Relaxed crystal structures

Cs6Cd2O5 (C2/m), relaxed in r2SCAN+rVV10:
{"group": "C2/m", "cell": {"a": 7.372, "b": 12.769, "c": 7.395, "beta": 91.69}, "sites": [["Cs", "4g", 0, 0.2335, 0], ["Cs", "4h", 0, 0.2152, 0.5], ["Cs", "4i", 0.3376, 0, 0.3106], ["Cd", "4i", 0.2137, 0, 0.8122], ["O", "2a", 0, 0, 0], ["O", "8j", 0.1729, 0.3608, 0.2812]]}

Hg2CdO2 (C2/m), relaxed in r2SCAN+rVV10:
{"group": "C2/m", "cell": {"a": 5.865, "b": 3.451, "c": 8.322, "beta": 102.23}, "sites": [["Cd", "2a", 0, 0, 0], ["Hg", "4i", 0.558, 0, 0.3585], ["O", "4i", 0.7038, 0, 0.151]]}

Hg3CdO4 (C2/m), relaxed in r2SCAN+rVV10:
{"group": "C2/m", "cell": {"a": 5.939, "b": 3.455, "c": 12.221, "beta": 89.33}, "sites": [["Cd", "2a", 0, 0, 0], ["Hg", "2d", 0, 0.5, 0.5], ["Hg", "4i", 0.4787, 0, 0.2382], ["O", "4i", 0.6585, 0, 0.098], ["O", "4i", 0.2816, 0, 0.3734]]}

Hg4CdO4 (C2/m), relaxed in r2SCAN+rVV10:
{"group": "C2/m", "cell": {"a": 5.94, "b": 3.474, "c": 14.74, "beta": 80.89}, "sites": [["Cd", "2a", 0, 0, 0], ["Hg", "4i", 0.4217, 0, 0.423], ["Hg", "4i", 0.4196, 0, 0.2018], ["O", "4i", 0.6295, 0, 0.0814], ["O", "4i", 0.2046, 0, 0.3209]]}

Hg4CdO5 (C2), relaxed in r2SCAN+rVV10:
{"group": "C2", "cell": {"a": 6.016, "b": 3.494, "c": 14.68, "beta": 90.69}, "sites": [["Cd", "2a", 0, 0, 0], ["Hg", "4c", 0.4745, -0.0096, 0.1937], ["Hg", "4c", 0.3758, 0.6208, 0.3989], ["O", "4c", 0.6623, 0.0007, 0.0807], ["O", "4c", 0.2579, -0.0254, 0.2986], ["O", "2b", 0, 0.7772, 0.5]]}

CdAu2O2 (I41/amd), relaxed in r2SCAN+rVV10:
{"group": "I4_1/amd", "origin": 2, "cell": {"a": 5.868, "c": 9.285}, "sites": [["Cd", "4b", 0, 0.25, 0.375], ["Au", "8c", 0, 0, 0], ["O", "8e", 0, 0.25, 0.1517]]}

Hg4CdO5 (C2), relaxed in r2SCAN+rVV10:
{"group": "C2", "cell": {"a": 6.084, "b": 3.459, "c": 14.763, "beta": 83.5}, "sites": [["Cd", "2a", 0, 0, 0], ["Hg", "4c", 0.2187, 0.7974, 0.1937], ["Hg", "4c", 0.4033, 0.7795, 0.3989], ["O", "4c", 0.1524, 0.5117, 0.0808], ["O", "4c", 0.3062, 0.1235, 0.2983], ["O", "2b", 0, 0.9377, 0.5]]}

Hg4CdO5 (C2), relaxed in r2SCAN+rVV10:
{"group": "C2", "cell": {"a": 11.273, "b": 3.339, "c": 8.563, "beta": 67.23}, "sites": [["Cd", "2a", 0, 0.95, 0], ["Hg", "4c", 0.1994, 0.8493, 0.1918], ["Hg", "4c", 0.4012, 0.9066, 0.3947], ["O", "4c", 0.094, 0.4736, 0.0975], ["O", "4c", 0.309, 0.2404, 0.275], ["O", "2b", 0, 0.0567, 0.5]]}
